Relaxed structures from a DFT study of O on As's site at the Ga core of the 30° Shockley partial in GaAs (F-43m)

They can include metastable forms and reference structures, such as a clean host or a free molecule. Learned potentials proposed many of the starting structures, and made any amorphous part.

The defect in the dipole's cell (As287Ga288O, charge +1), relaxed in r2SCAN:
576
Lattice="21.4436 -19.6645 0.9696 20.3312 19.6645 -0.8532 0 0 16.0337" pbc="T T T"
As 12.494 9.403 -0.366
Ga 28.724 10.223 -0.285
As 17.196 6.134 -0.187
As 24.151 6.124 -0.153
Ga 19.517 6.941 -0.154
Ga 26.456 6.938 -0.204
As 19.49 9.394 -0.168
As 26.427 9.388 -0.209
Ga 14.83 10.205 -0.238
Ga 21.807 10.207 -0.16
As 14.861 12.671 -0.218
Ga 24.118 13.477 -0.151
Ga 17.261 3.683 -0.121
Ga 24.216 3.673 -0.099
As 21.808 12.661 -0.124
Ga 17.198 13.476 -0.137
As 24.139 15.931 -0.075
Ga 22.026 0.402 0.044
As 17.274 15.931 -0.046
Ga 19.606 16.776 -0.021
As 12.97 -0.457 0.142
Ga 15.215 0.414 0.052
Ga 26.856 -2.855 0.234
Ga 12.988 -2.918 0.288
As 31.578 -3.605 0.374
Ga 10.731 -6.305 0.471
Ga 31.61 -6.117 0.485
As 10.758 -3.896 0.477
As 8.393 -7.008 0.597
Ga 6.103 -2.901 0.721
Ga 33.971 -3.24 0.75
As 6.142 -0.427 0.861
Ga 3.905 0.444 0.969
As 41.262 -0.429 1.104
Ga 38.985 0.405 1.164
As 4.222 2.886 1.206
Ga 6.584 3.686 1.268
O 34.697 -0.019 1.354
As 6.638 6.144 1.369
Ga 34.53 3.805 1.515
As 34.526 6.231 1.54
As 32.232 3.02 1.649
Ga 8.983 6.926 1.556
Ga 11.329 10.243 1.612
As 11.427 2.808 1.682
As 13.689 6.13 1.718
Ga 29.908 6.997 1.672
As 29.893 9.435 1.696
As 9.583 -0.623 1.765
Ga 13.743 3.673 1.795
As 27.623 6.136 1.792
Ga 16.017 6.945 1.802
As 16.002 9.403 1.78
As 22.962 9.39 1.841
Ga 18.329 10.21 1.835
Ga 25.272 10.202 1.805
As 25.264 12.653 1.836
As 30.073 -0.428 1.924
As 18.433 2.859 1.908
As 25.382 2.858 1.91
Ga 20.745 3.673 1.918
Ga 27.677 3.682 1.852
As 20.68 6.125 1.859
Ga 22.992 6.937 1.852
As 18.344 12.667 1.872
Ga 20.665 13.486 1.891
As 23.222 -0.418 2.047
Ga 25.519 0.407 2.007
As 20.716 15.941 1.98
Ga 23.032 16.775 1.96
As 16.279 -0.414 2.113
Ga 11.767 0.395 2.075
Ga 18.576 0.41 2.068
As 18.747 -16.792 2.216
Ga 21.053 -15.951 2.179
As 21.044 -3.682 2.189
Ga 16.41 -2.867 2.217
Ga 23.355 -2.868 2.191
As 21.112 -13.498 2.255
Ga 16.507 -12.654 2.316
Ga 23.431 -12.681 2.263
As 16.506 -10.208 2.337
As 23.452 -10.225 2.29
Ga 18.815 -9.398 2.292
Ga 25.776 -9.414 2.333
As 25.768 -6.955 2.305
As 18.792 -6.948 2.274
Ga 21.103 -6.135 2.257
As 14.117 -3.703 2.308
As 28.055 -3.678 2.28
Ga 14.157 -6.156 2.353
Ga 28.092 -6.137 2.379
Ga 9.558 -3.011 2.409
Ga 30.379 -2.838 2.358
As 30.449 -10.26 2.482
Ga 11.877 -9.438 2.47
As 11.863 -6.996 2.498
As 32.788 -6.937 2.531
Ga 7.236 -6.202 2.616
Ga 32.017 0.813 2.588
Ga 35.126 -6.138 2.727
As 7.252 -3.757 2.671
Ga 7.495 0.414 2.748
As 35.188 -3.628 2.824
Ga 37.575 -2.85 2.908
As 2.841 -0.425 2.981
Ga 0.563 0.425 3.045
Ga 35.479 0.444 2.988
As 37.763 -0.403 3.114
As 7.797 2.827 3.261
As 35.628 2.892 3.459
Ga 10.171 3.585 3.608
As 10.164 6.072 3.593
Ga 33.382 7.002 3.572
As 12.493 9.407 3.645
Ga 31.09 3.846 3.692
As 31.056 6.259 3.678
Ga 12.493 6.929 3.696
Ga 28.738 10.222 3.721
As 14.927 2.855 3.843
As 28.848 2.86 3.842
As 17.189 6.129 3.822
Ga 26.465 6.949 3.802
As 19.49 9.395 3.841
As 26.433 9.399 3.798
Ga 14.82 10.234 3.76
Ga 21.809 10.211 3.849
As 14.838 12.711 3.786
As 21.918 2.855 3.932
Ga 17.252 3.673 3.892
Ga 24.219 3.673 3.909
As 24.16 6.126 3.853
Ga 19.512 6.94 3.856
As 21.818 12.667 3.884
Ga 17.178 13.501 3.868
Ga 24.132 13.487 3.857
As 24.183 15.946 3.933
As 26.643 -0.423 4.049
Ga 22.062 0.405 4.042
Ga 28.93 0.381 3.977
As 17.223 15.958 3.959
Ga 19.558 16.784 3.988
As 19.769 -0.416 4.062
Ga 15.057 0.41 4.086
As 22.19 -16.779 4.178
Ga 24.518 -15.95 4.188
Ga 17.596 -15.947 4.23
As 17.579 -3.688 4.217
As 24.533 -3.69 4.217
Ga 19.879 -2.867 4.184
As 12.733 -0.436 4.198
As 17.647 -13.492 4.301
As 24.586 -13.496 4.271
Ga 19.957 -12.674 4.267
Ga 26.918 -12.686 4.333
As 19.969 -10.219 4.294
Ga 22.285 -9.406 4.291
As 15.329 -6.96 4.343
As 22.268 -6.952 4.271
Ga 17.633 -6.139 4.281
Ga 24.587 -6.143 4.294
Ga 12.941 -2.885 4.301
Ga 26.85 -2.868 4.252
As 13.05 -10.231 4.444
As 26.95 -10.224 4.351
Ga 15.352 -9.407 4.355
As 29.295 -6.937 4.407
As 31.654 -3.594 4.413
Ga 29.283 -9.412 4.459
Ga 10.672 -6.142 4.49
Ga 31.623 -6.081 4.503
As 10.638 -3.663 4.502
As 8.386 -6.994 4.606
Ga 6.172 -2.903 4.724
Ga 34.007 -2.806 4.845
As 6.416 -0.439 4.82
Ga 4.092 0.417 4.944
Ga 32.272 0.656 5.029
As 34.432 -0.396 5.139
As 41.132 -0.416 5.119
Ga 38.842 0.432 5.189
As 4.25 2.874 5.207
Ga 6.598 3.676 5.263
As 6.647 6.138 5.366
Ga 34.527 3.765 5.497
As 34.54 6.202 5.552
Ga 8.987 6.928 5.557
Ga 11.326 10.253 5.622
As 11.386 2.786 5.713
As 32.235 3.006 5.663
As 13.677 6.116 5.73
Ga 29.906 6.999 5.714
As 29.893 9.437 5.715
Ga 13.723 3.65 5.813
Ga 27.673 3.683 5.834
As 27.62 6.137 5.799
Ga 16.006 6.945 5.805
As 15.992 9.41 5.777
As 22.961 9.387 5.848
Ga 18.322 10.216 5.837
Ga 25.27 10.197 5.814
As 25.258 12.646 5.849
As 18.439 2.858 5.912
As 25.379 2.856 5.917
Ga 20.749 3.673 5.924
As 20.682 6.125 5.865
Ga 22.994 6.936 5.857
As 18.336 12.674 5.869
Ga 20.66 13.492 5.891
Ga 23.029 16.784 5.95
As 30.229 -0.366 5.968
Ga 18.594 0.409 6.039
Ga 25.494 0.405 6.044
As 20.709 15.949 5.97
As 16.303 -0.42 6.059
As 23.202 -0.421 6.07
As 18.716 -16.776 6.226
Ga 21.036 -15.951 6.191
As 21.041 -3.684 6.203
Ga 16.411 -2.872 6.21
Ga 23.351 -2.87 6.202
As 21.103 -13.496 6.264
Ga 16.511 -12.659 6.323
Ga 23.423 -12.675 6.273
As 23.451 -10.219 6.299
Ga 18.815 -9.4 6.304
Ga 25.777 -9.408 6.343
As 18.789 -6.949 6.289
As 25.774 -6.949 6.314
Ga 14.162 -6.161 6.348
Ga 21.1 -6.137 6.269
As 14.12 -3.709 6.286
As 28.07 -3.663 6.289
Ga 30.394 -2.8 6.337
Ga 11.626 0.384 6.272
As 16.507 -10.212 6.351
Ga 11.877 -9.441 6.449
As 11.866 -7.002 6.441
Ga 28.101 -6.126 6.385
As 30.45 -10.26 6.488
As 32.787 -6.933 6.544
Ga 7.229 -6.215 6.635
Ga 9.525 -3.01 6.627
As 7.226 -3.775 6.717
Ga 35.12 -6.128 6.763
As 35.165 -3.665 6.856
As 2.856 -0.414 6.914
Ga 7.35 0.434 6.949
Ga 37.524 -2.869 6.95
Ga 0.562 0.425 6.992
As 37.711 -0.414 7.2
As 9.516 -0.616 7.256
Ga 35.423 0.443 7.302
As 7.758 2.853 7.29
As 35.603 2.899 7.49
Ga 10.148 3.603 7.631
As 10.155 6.082 7.604
Ga 33.378 6.995 7.579
Ga 31.083 3.738 7.705
As 31.074 6.185 7.687
Ga 12.488 6.933 7.705
As 12.493 9.408 7.651
Ga 28.725 10.221 7.731
As 14.948 2.853 7.849
As 28.815 2.887 7.847
As 17.195 6.137 7.823
Ga 26.458 6.936 7.812
As 19.487 9.399 7.845
As 26.428 9.387 7.807
Ga 14.824 10.225 7.773
As 14.848 12.691 7.797
Ga 28.997 0.446 7.937
As 21.914 2.852 7.941
Ga 17.26 3.684 7.893
Ga 24.218 3.671 7.917
As 24.152 6.122 7.863
Ga 19.515 6.945 7.86
Ga 21.805 10.21 7.855
As 21.803 12.665 7.889
Ga 17.183 13.494 7.878
Ga 24.114 13.479 7.864
As 24.135 15.933 7.939
As 26.702 -0.411 8.036
As 17.244 15.95 7.966
Ga 19.577 16.783 7.996
As 19.727 -0.414 8.078
Ga 15.215 0.414 8.068
Ga 22.029 0.401 8.057
As 22.189 -16.782 8.177
Ga 24.52 -15.955 8.185
As 17.562 -3.684 8.228
As 24.538 -3.685 8.224
Ga 19.866 -2.865 8.193
As 12.97 -0.457 8.159
Ga 17.581 -15.952 8.253
As 17.64 -13.497 8.316
As 24.587 -13.5 8.27
Ga 19.952 -12.679 8.279
Ga 26.921 -12.697 8.334
As 19.97 -10.224 8.303
Ga 22.285 -9.408 8.301
As 22.271 -6.953 8.279
Ga 17.62 -6.138 8.291
Ga 24.59 -6.139 8.301
Ga 12.989 -2.918 8.306
Ga 26.854 -2.859 8.253
As 26.95 -10.232 8.357
Ga 15.34 -9.409 8.365
As 15.314 -6.958 8.354
As 29.291 -6.94 8.416
As 31.643 -3.589 8.414
As 13.031 -10.221 8.453
Ga 29.281 -9.415 8.465
Ga 10.731 -6.306 8.491
Ga 31.617 -6.071 8.509
As 10.759 -3.897 8.496
As 8.394 -7.01 8.613
Ga 6.099 -2.901 8.736
Ga 33.998 -2.796 8.87
As 6.133 -0.427 8.876
Ga 3.893 0.443 8.984
As 41.208 -0.419 9.122
Ga 38.918 0.422 9.191
As 4.217 2.884 9.223
As 34.19 -0.364 9.316
Ga 6.58 3.685 9.285
As 6.635 6.143 9.386
Ga 34.489 3.738 9.538
As 34.531 6.181 9.562
Ga 8.98 6.926 9.572
Ga 11.326 10.249 9.629
As 11.428 2.808 9.698
As 32.193 2.982 9.709
As 13.689 6.129 9.733
Ga 29.909 7 9.697
As 29.893 9.437 9.715
As 9.581 -0.622 9.781
Ga 13.743 3.673 9.811
As 27.623 6.137 9.809
Ga 16.018 6.943 9.813
As 16.002 9.4 9.784
Ga 18.327 10.215 9.848
Ga 25.271 10.201 9.819
As 25.263 12.652 9.849
As 18.433 2.86 9.922
As 25.38 2.857 9.926
Ga 20.745 3.673 9.933
Ga 27.674 3.684 9.87
As 20.679 6.125 9.873
Ga 22.992 6.937 9.866
As 22.961 9.39 9.855
As 18.34 12.672 9.882
Ga 20.661 13.49 9.905
As 30.056 -0.402 9.985
Ga 25.514 0.405 10.025
As 20.709 15.946 9.989
Ga 23.026 16.776 9.973
As 16.28 -0.415 10.128
As 23.217 -0.42 10.062
Ga 11.765 0.395 10.092
Ga 18.577 0.41 10.082
As 18.725 -16.782 10.236
Ga 21.04 -15.955 10.199
As 21.041 -3.685 10.206
Ga 16.41 -2.867 10.233
Ga 23.35 -2.87 10.206
As 21.105 -13.501 10.272
Ga 16.5 -12.669 10.336
Ga 23.426 -12.684 10.28
As 23.448 -10.228 10.307
Ga 18.811 -9.405 10.31
Ga 25.772 -9.416 10.349
As 18.789 -6.953 10.292
As 25.764 -6.959 10.322
Ga 21.1 -6.138 10.274
As 14.118 -3.704 10.325
As 28.046 -3.681 10.298
Ga 30.36 -2.818 10.329
As 16.503 -10.22 10.356
Ga 14.158 -6.158 10.371
Ga 28.087 -6.138 10.39
Ga 9.556 -3.01 10.425
Ga 32.195 0.64 10.417
As 30.448 -10.261 10.498
Ga 11.88 -9.443 10.49
As 11.864 -7 10.516
As 32.791 -6.937 10.545
Ga 7.234 -6.203 10.631
As 7.251 -3.758 10.685
Ga 35.127 -6.14 10.763
Ga 7.492 0.413 10.761
As 35.182 -3.677 10.858
Ga 37.542 -2.884 10.953
As 2.824 -0.424 10.995
Ga 0.539 0.423 11.06
As 37.777 -0.434 11.186
As 7.796 2.826 11.276
Ga 35.495 0.362 11.369
As 35.611 2.852 11.504
Ga 10.17 3.583 11.624
As 10.163 6.068 11.608
Ga 33.385 6.98 11.589
Ga 31.082 3.848 11.711
As 31.053 6.26 11.702
Ga 12.492 6.924 11.712
As 12.495 9.399 11.658
Ga 28.736 10.225 11.738
As 17.189 6.127 11.836
Ga 26.463 6.95 11.817
As 26.432 9.4 11.814
Ga 14.83 10.202 11.778
As 14.859 12.663 11.789
As 14.928 2.854 11.859
As 21.916 2.855 11.948
As 28.839 2.867 11.86
Ga 17.253 3.672 11.907
Ga 24.217 3.673 11.924
As 24.158 6.126 11.869
Ga 19.512 6.938 11.87
As 19.49 9.394 11.854
Ga 21.808 10.21 11.863
As 21.818 12.666 11.896
Ga 17.187 13.486 11.893
Ga 24.133 13.486 11.872
As 24.183 15.945 11.944
Ga 28.906 0.391 11.992
As 17.24 15.943 11.983
Ga 19.569 16.779 12.009
As 19.767 -0.416 12.079
As 26.625 -0.42 12.071
Ga 15.058 0.41 12.102
Ga 22.06 0.405 12.057
As 22.18 -16.782 12.196
Ga 24.511 -15.953 12.204
As 17.578 -3.69 12.234
As 24.524 -3.693 12.234
Ga 19.878 -2.868 12.201
As 12.734 -0.436 12.214
Ga 17.575 -15.964 12.263
As 17.638 -13.506 12.324
As 24.582 -13.498 12.288
Ga 19.949 -12.684 12.285
Ga 26.915 -12.688 12.349
As 19.964 -10.227 12.312
Ga 22.28 -9.412 12.307
As 22.263 -6.957 12.288
Ga 17.631 -6.142 12.298
Ga 24.582 -6.146 12.309
Ga 12.941 -2.884 12.316
Ga 26.836 -2.864 12.26
As 26.948 -10.226 12.367
Ga 15.35 -9.413 12.372
As 15.329 -6.965 12.36
As 29.294 -6.939 12.42
As 31.652 -3.591 12.4
As 13.053 -10.248 12.461
Ga 29.281 -9.414 12.473
Ga 10.671 -6.141 12.505
Ga 31.621 -6.076 12.506
As 10.637 -3.662 12.517
As 8.384 -6.993 12.621
Ga 6.171 -2.904 12.738
As 6.417 -0.44 12.833
Ga 34.009 -2.801 12.853
Ga 32.283 0.633 12.909
Ga 4.093 0.416 12.953
As 41.141 -0.421 13.158
Ga 38.85 0.422 13.239
As 4.25 2.873 13.22
Ga 6.598 3.675 13.277
As 6.646 6.136 13.382
As 34.378 -0.43 13.488
Ga 34.51 3.734 13.533
As 34.54 6.179 13.576
Ga 8.986 6.923 13.573
Ga 11.326 10.239 13.635
As 11.385 2.784 13.729
As 32.223 2.968 13.657
As 13.677 6.111 13.747
Ga 29.902 7.006 13.729
As 29.89 9.442 13.733
Ga 13.723 3.647 13.829
Ga 27.665 3.689 13.844
As 27.616 6.142 13.817
Ga 16.009 6.933 13.826
As 15.998 9.393 13.799
Ga 25.27 10.197 13.83
As 18.438 2.859 13.93
As 25.373 2.858 13.936
Ga 20.749 3.672 13.941
As 20.681 6.124 13.881
Ga 22.993 6.936 13.873
As 22.96 9.387 13.864
Ga 18.327 10.203 13.856
As 25.258 12.647 13.865
As 18.348 12.66 13.888
Ga 20.669 13.484 13.909
As 30.235 -0.341 13.958
As 20.724 15.94 13.985
Ga 23.04 16.781 13.966
As 16.303 -0.42 14.076
As 23.193 -0.421 14.091
Ga 18.594 0.41 14.056
Ga 25.481 0.406 14.061
Ga 21.032 -15.954 14.212
As 21.039 -3.686 14.221
Ga 16.411 -2.872 14.226
Ga 23.348 -2.871 14.219
As 18.712 -16.784 14.254
As 21.101 -13.499 14.283
Ga 16.505 -12.668 14.344
Ga 23.421 -12.677 14.29
As 23.449 -10.222 14.315
Ga 18.812 -9.404 14.322
As 18.787 -6.952 14.306
As 25.771 -6.951 14.329
Ga 21.098 -6.139 14.286
As 14.12 -3.708 14.302
As 28.057 -3.666 14.299
Ga 30.362 -2.772 14.278
Ga 11.627 0.383 14.288
As 16.504 -10.218 14.369
Ga 25.775 -9.41 14.358
Ga 14.162 -6.16 14.364
Ga 28.096 -6.128 14.391
As 30.448 -10.265 14.503
Ga 11.876 -9.441 14.458
As 11.865 -7.001 14.454
As 32.789 -6.946 14.549
Ga 9.524 -3.009 14.643
Ga 7.229 -6.214 14.651
As 7.226 -3.774 14.732
Ga 35.144 -6.213 14.76
As 35.232 -3.741 14.797
As 2.879 -0.417 14.93
Ga 37.578 -2.869 14.984
Ga 0.594 0.424 15.006
Ga 7.351 0.433 14.964
As 9.517 -0.616 15.273
As 37.706 -0.418 15.258
As 7.759 2.853 15.305
As 35.594 2.879 15.54
Ga 10.149 3.601 15.647
As 10.155 6.08 15.62
Ga 33.371 7.007 15.582
Ga 35.415 0.404 15.716
Ga 31.076 3.732 15.678
As 31.072 6.182 15.697
Ga 12.489 6.927 15.721
Ga 28.991 0.448 15.913
As 14.948 2.852 15.867
As 28.81 2.888 15.859
As 21.913 2.853 15.96
As 19.725 -0.414 16.097
As 26.7 -0.408 16.051
As 22.198 -16.782 16.192
Ga 24.526 -15.954 16.2
As 17.562 -3.683 16.245
As 24.54 -3.684 16.242
Ga 19.865 -2.865 16.211
Ga 17.575 -15.965 16.285
As 17.638 -13.505 16.336
As 24.589 -13.499 16.286
Ga 19.95 -12.682 16.297
As 19.969 -10.226 16.321
Ga 22.285 -9.408 16.317
As 22.272 -6.953 16.296
Ga 17.62 -6.136 16.307
Ga 24.591 -6.139 16.317
Ga 26.923 -12.698 16.351
As 26.949 -10.233 16.373
Ga 15.339 -9.407 16.379
As 15.313 -6.956 16.37
As 29.279 -6.947 16.429
As 13.028 -10.212 16.464
Ga 29.281 -9.424 16.481
